Relaxed surfaces of HfAlCu2 (Fm-3m)

Miller indices refer to the conventional cell with roughly a = 6.2 Å. A slab's termination, or an adsorbate's site, needn't be the most stable one. Unless it was free, the lattice is the bulk crystal's, which may come from another functional.

A (110) slab (7 Al, 14 Cu and 7 Hf atoms), relaxed in r2SCAN:
28
Lattice="4.356 0 0 0 6.1603 0 0 0 28.0681" pbc="T T F"
Hf 0 0 7.481
Cu 2.178 1.532 7.538
Al 0 3.08 7.508
Cu 2.178 4.629 7.538
Cu 0 1.512 9.649
Cu 0 4.648 9.649
Al 2.178 0 9.66
Hf 2.178 3.08 9.7
Al 0 3.08 11.842
Hf 0 0 11.852
Cu 2.178 1.535 11.864
Cu 2.178 4.626 11.864
Al 2.178 0 14.034
Cu 0 1.544 14.034
Hf 2.178 3.08 14.034
Cu 0 4.616 14.034
Hf 0 0 16.216
Cu 2.178 1.535 16.204
Al 0 3.08 16.226
Cu 2.178 4.626 16.204
Al 2.178 0 18.408
Cu 0 1.512 18.419
Hf 2.178 3.08 18.368
Cu 0 4.648 18.419
Cu 2.178 1.532 20.53
Cu 2.178 4.629 20.53
Hf 0 0 20.587
Al 0 3.08 20.56

A (111) slab (4 Al, 8 Cu and 4 Hf atoms), relaxed in r2SCAN with the first 6 atoms held:
16
Lattice="4.356 0 0 -2.178 3.7724 0 0 0 28.3375" pbc="T T F"
Al 2.178 1.257 11.946
Cu 0 0 12.835
Hf 0 2.515 13.724
Cu 2.178 1.257 14.613
Al 0 0 15.503
Cu 0 2.515 16.392
Cu 0 0 7.684
Al 0 2.515 8.483
Cu 2.178 1.257 8.623
Hf 0 0 10.123
Cu 0 2.515 11.103
Hf 2.178 1.257 17.301
Cu 0 0 18.089
Al 0 2.515 19.1
Cu 2.178 1.257 20.048
Hf 0 0 20.664

A (331) slab (16 Al, 32 Cu and 16 Hf atoms), relaxed in r2SCAN:
64
Lattice="4.356 0 0 0 18.9875 0 0 0 26.3062" pbc="T T F"
Hf 0 18.928 7.778
Cu 2.178 17.43 7.87
Cu 0 7.808 7.994
Al 0 15.999 8.22
Al 2.178 6.424 8.361
Cu 0 5.1 8.642
Cu 2.178 14.545 8.552
Hf 2.178 3.545 8.934
Hf 0 13.041 8.865
Cu 2.178 8.798 9.15
Cu 2.178 11.526 9.146
Cu 0 2.162 9.185
Al 0 10.053 9.46
Al 2.178 0.549 9.612
Cu 0 17.902 10.123
Hf 0 7.193 10.379
Hf 2.178 16.489 10.367
Cu 0 14.978 10.653
Cu 2.178 5.537 10.782
Al 0 4.09 11.046
Al 2.178 13.458 10.962
Cu 0 11.964 11.321
Cu 2.178 2.614 11.41
Hf 2.178 10.376 11.535
Hf 0 1.028 11.672
Cu 2.178 18.493 12.135
Cu 0 9.001 12.265
Al 2.178 7.477 12.515
Al 0 16.959 12.505
Cu 2.178 15.463 12.847
Cu 0 6.078 12.893
Hf 0 13.944 13.077
Hf 2.178 4.544 13.229
Cu 2.178 12.41 13.413
Cu 0 3.025 13.459
Al 2.178 1.529 13.801
Al 0 11.01 13.791
Cu 2.178 9.487 14.042
Cu 0 18.983 14.171
Hf 2.178 17.46 14.634
Hf 0 8.112 14.771
Cu 0 15.874 14.896
Cu 2.178 6.523 14.985
Al 0 5.029 15.344
Al 2.178 14.398 15.26
Cu 0 12.95 15.524
Cu 2.178 3.51 15.653
Hf 0 1.999 15.939
Hf 2.178 11.294 15.927
Cu 2.178 0.586 16.183
Al 0 17.938 16.694
Al 2.178 8.434 16.846
Cu 2.178 16.326 17.121
Cu 0 6.962 17.161
Cu 0 9.69 17.157
Hf 2.178 5.446 17.441
Hf 0 14.942 17.372
Cu 2.178 13.388 17.665
Cu 0 3.943 17.755
Al 0 12.064 17.945
Al 2.178 2.489 18.086
Cu 2.178 10.68 18.312
Cu 0 1.058 18.436
Hf 2.178 18.547 18.528

A (100) slab (5 Al, 10 Cu and 5 Hf atoms), relaxed in r2SCAN with the first 8 atoms held:
20
Lattice="4.356 0 0 0 4.356 0 0 0 28.8608" pbc="T T F"
Hf 0 0 12.12
Al 2.178 2.178 12.12
Cu 2.178 0 13.66
Cu 0 2.178 13.66
Al 0 0 15.2
Hf 2.178 2.178 15.2
Cu 2.178 0 16.741
Cu 0 2.178 16.741
Cu 2.178 0 7.565
Cu 0 2.178 7.565
Al 0 0 8.964
Hf 2.178 2.178 9.087
Cu 2.178 0 10.622
Cu 0 2.178 10.622
Hf 0 0 18.256
Al 2.178 2.178 18.303
Cu 2.178 0 19.872
Cu 0 2.178 19.872
Al 0 0 21.353
Hf 2.178 2.178 21.374

A (211) slab (9 Al, 18 Cu and 9 Hf atoms), relaxed in r2SCAN:
36
Lattice="4.356 0 0 0 10.67 0 0 0 25.0598" pbc="T T F"
Cu 0 2.687 7.593
Al 0 5.342 7.582
Hf 0 10.628 7.744
Cu 0 7.95 7.762
Cu 2.178 4.151 8.058
Cu 2.178 9.442 8.563
Al 2.178 1.709 8.685
Hf 2.178 6.811 8.72
Hf 0 3.61 9.94
Cu 0 0.989 10.118
Cu 0 6.234 10.134
Al 0 8.851 10.055
Cu 2.178 7.924 11.207
Hf 2.178 10.628 11.157
Cu 2.178 2.663 11.294
Al 2.178 5.288 11.334
Al 0 1.778 12.53
Cu 0 4.411 12.523
Hf 0 7.113 12.53
Cu 0 9.816 12.537
Al 2.178 8.939 13.726
Cu 2.178 0.894 13.766
Hf 2.178 3.599 13.903
Cu 2.178 6.303 13.853
Cu 0 2.568 14.942
Cu 0 7.993 14.925
Al 0 5.375 15.005
Hf 0 10.617 15.12
Hf 2.178 7.416 16.34
Al 2.178 1.848 16.375
Cu 2.178 4.784 16.497
Cu 2.178 10.076 17.002
Hf 0 3.599 17.316
Cu 0 6.277 17.298
Cu 0 0.87 17.467
Al 0 8.884 17.478

A (221) slab (10 Al, 20 Cu and 10 Hf atoms), relaxed in r2SCAN:
40
Lattice="4.356 0 0 0 13.0681 0 0 0 25.2672" pbc="T T F"
Cu 2.178 4.154 7.693
Al 0 2.815 8.224
Hf 2.178 9.431 8.198
Cu 0 7.923 8.39
Cu 2.178 1.523 8.575
Cu 0 5.269 8.737
Al 2.178 6.541 8.922
Hf 0 0.042 9.1
Cu 2.178 11.761 9.373
Al 0 10.176 9.971
Hf 2.178 3.774 10.119
Cu 2.178 8.607 10.655
Cu 0 2.194 10.761
Hf 0 7.139 10.912
Al 2.178 0.795 11.13
Cu 0 12.456 11.679
Cu 2.178 5.843 11.754
Hf 2.178 10.892 11.935
Al 0 4.354 12.147
Cu 0 9.386 12.519
Cu 2.178 2.956 12.748
Al 2.178 7.989 13.12
Hf 0 1.45 13.332
Cu 0 6.5 13.513
Cu 2.178 12.954 13.589
Al 0 11.547 14.138
Hf 2.178 5.203 14.355
Cu 2.178 10.148 14.506
Cu 0 3.735 14.612
Hf 0 8.568 15.148
Al 2.178 2.166 15.297
Cu 0 0.581 15.894
Hf 2.178 12.3 16.168
Al 0 5.801 16.345
Cu 2.178 7.073 16.531
Cu 0 10.819 16.692
Cu 2.178 4.419 16.877
Al 2.178 9.528 17.043
Hf 0 2.911 17.07
Cu 0 8.188 17.575
